Relaxed surfaces of Fe2Co (I4/mmm)

Miller indices refer to the conventional cell with roughly a = 2.8 Å, c = 8.6 Å. A slab's termination, or an adsorbate's site, needn't be the most stable one. Unless it was free, the lattice is the bulk crystal's, which may come from another functional.

A (103) slab (6 Co and 12 Fe atoms, net moment 44.8 μB), relaxed in r2SCAN:
18
Lattice="2.8328 0 0 -1.4164 6.0498 0 0 0 24.263" pbc="T T F"
Fe 0 0.086 7.123
Fe 0 4.048 7.082
Co 1.416 2.076 7.178
Co 1.416 0.078 9.108
Fe 0 2.079 9.09
Fe 1.416 4.142 9.117
Fe 0 0.088 11.108
Co 0 4.141 11.122
Fe 1.416 2.145 11.152
Co 0 2.15 13.141
Fe 1.416 4.146 13.111
Fe 1.416 0.154 13.155
Fe 1.416 2.15 15.146
Co 0 0.163 15.155
Fe 0 4.212 15.173
Fe 1.416 0.155 17.141
Co 1.416 4.216 17.085
Fe 0 2.243 17.181

A (110) slab (6 Co and 12 Fe atoms, net moment 45.1 μB), relaxed in r2SCAN:
18
Lattice="4.0062 0 0 -2.0031 4.3062 0 0 0 24.1556" pbc="T T F"
Fe 2.003 1.38 7.073
Fe 0 2.926 7.073
Co 0 0 7.156
Co 2.003 0 9.076
Fe 0 1.415 9.066
Fe 2.003 2.891 9.066
Co 0 0 11.077
Fe 2.003 1.406 11.082
Fe 0 2.901 11.082
Co 2.003 0 13.079
Fe 0 1.406 13.073
Fe 2.003 2.901 13.073
Co 0 0 15.08
Fe 2.003 1.415 15.09
Fe 0 2.891 15.09
Co 2.003 0 16.999
Fe 0 1.38 17.083
Fe 2.003 2.926 17.083

A (101) slab (4 Co and 8 Fe atoms, net moment 30.3 μB), relaxed in r2SCAN:
12
Lattice="2.8328 0 0 -1.4164 4.5332 0 0 0 24.0252" pbc="T T F"
Fe 1.416 0.94 7.185
Co 1.416 3.681 7.999
Fe -0.001 1.893 8.881
Fe 1.416 0.006 9.753
Co 1.416 2.763 10.684
Fe 0 0.984 11.569
Fe 0 3.657 12.456
Co 1.417 1.878 13.342
Fe 0 0.102 14.272
Fe 0.001 2.748 15.144
Co 1.417 0.959 16.026
Fe 1.417 3.701 16.84

A (001) slab (4 Co and 8 Fe atoms, net moment 30.8 μB), relaxed in r2SCAN:
12
Lattice="2.8328 0 0 0 2.8328 0 0 0 29.8712" pbc="T T F"
Fe 0 0 7.114
Co 1.416 1.416 8.453
Fe 0 0 9.899
Fe 1.416 1.416 11.379
Co 0 0 12.785
Fe 1.416 1.416 14.192
Fe 0 0 15.679
Co 1.416 1.416 17.086
Fe 0 0 18.492
Fe 1.416 1.416 19.973
Co 0 0 21.419
Fe 1.416 1.416 22.758

A (105) slab (7 Co and 14 Fe atoms, net moment 53.3 μB), relaxed in r2SCAN:
21
Lattice="2.8328 0 0 -1.4164 8.2885 0 0 0 23.902" pbc="T T F"
Fe 0 1.522 7.158
Co 1.416 3.388 7.628
Fe 0 5.334 8
Fe 1.416 7.355 8.484
Co 1.416 1.001 9.013
Fe 0 2.959 9.506
Fe 1.416 4.959 10.005
Co 0 6.897 10.444
Fe 0 0.545 10.952
Fe 1.416 2.529 11.511
Co 0 4.475 11.951
Fe 1.416 6.42 12.391
Fe 1.416 0.115 12.95
Co 0 2.052 13.458
Fe 1.416 3.99 13.897
Fe 0 5.99 14.396
Co 1.416 7.948 14.889
Fe 1.416 1.594 15.418
Fe 0 3.615 15.902
Co 1.416 5.561 16.274
Fe 0 7.427 16.744

A (102) slab (9 Co and 18 Fe atoms, net moment 67.8 μB), relaxed in r2SCAN:
27
Lattice="2.8328 0 0 0 10.309 0 0 0 24.4275" pbc="T T F"
Fe 0 4.783 7.195
Co 1.416 2.863 7.581
Fe 0 0.887 7.912
Fe 1.416 9.136 8.264
Co 0 7.194 8.665
Fe 1.416 5.259 9.081
Fe 0 3.221 9.463
Co 1.416 1.259 9.86
Fe 0 9.621 10.243
Fe 1.416 7.588 10.585
Co 0 5.635 11.042
Fe 1.416 3.681 11.457
Fe 0 1.656 11.826
Co 1.416 10.014 12.214
Fe 0 8.063 12.602
Fe 1.416 6.039 12.971
Co 0 4.085 13.386
Fe 1.416 2.132 13.842
Fe 0 0.099 14.185
Co 1.416 8.461 14.567
Fe 0 6.499 14.964
Fe 1.416 4.461 15.346
Co 0 2.526 15.762
Fe 1.416 0.584 16.164
Fe 0 8.833 16.515
Co 1.416 6.857 16.847
Fe 0 4.937 17.233

A (213) slab (9 Co and 18 Fe atoms, net moment 68.4 μB), relaxed in r2SCAN:
27
Lattice="4.7493 0 0 0.8449 6.2778 0 0 0 23.4359" pbc="T T F"
Fe 2.713 3.393 7.145
Co 3.957 1.327 7.237
Fe 1.289 5.494 7.158
Fe 1.782 1.043 8.208
Fe 0.434 3.15 8.18
Co 3.893 5.227 8.232
Fe 4.341 0.696 9.406
Co 3.061 2.779 9.401
Fe 1.78 4.872 9.41
Fe 4.332 4.531 10.543
Co 2.21 0.343 10.559
Fe 0.943 2.435 10.567
Fe 3.491 2.09 11.702
Co 2.215 4.176 11.718
Fe 0.939 6.262 11.734
Co 1.375 1.731 12.877
Fe 4.847 3.821 12.893
Fe 3.486 5.917 12.869
Fe 3.993 1.378 14.029
Fe 2.65 3.48 14.026
Co 1.368 5.573 14.035
Fe 1.803 1.031 15.228
Co 0.537 3.125 15.204
Fe 3.995 5.202 15.256
Co 4.377 0.747 16.199
Fe 3.141 2.858 16.278
Fe 1.716 4.959 16.291

A (116) slab (9 Co and 18 Fe atoms, net moment 68.2 μB), relaxed in r2SCAN:
27
Lattice="4.0062 0 0 0 7.393 0 0 0 23.5216" pbc="T T F"
Fe 0 3.213 7.117
Fe 0 5.728 7.197
Co 0 0.796 7.252
Fe 2.003 1.704 8.195
Fe 2.003 4.218 8.221
Co 2.003 6.648 8.247
Fe 0 0.071 9.423
Fe 0 2.569 9.444
Co 0 5.009 9.428
Fe 2.003 0.942 10.622
Co 2.003 3.387 10.586
Fe 2.003 5.838 10.565
Fe 0 4.209 11.734
Co 0 1.76 11.761
Fe 0 6.704 11.787
Co 2.003 0.133 12.936
Fe 2.003 2.579 12.899
Fe 2.003 5.076 12.956
Fe 0 0.951 14.078
Fe 0 3.449 14.099
Co 0 5.904 14.093
Fe 2.003 1.816 15.327
Co 2.003 4.265 15.274
Fe 2.003 6.695 15.3
Co 0 2.724 16.269
Fe 0 5.185 16.324
Fe 0 0.307 16.404
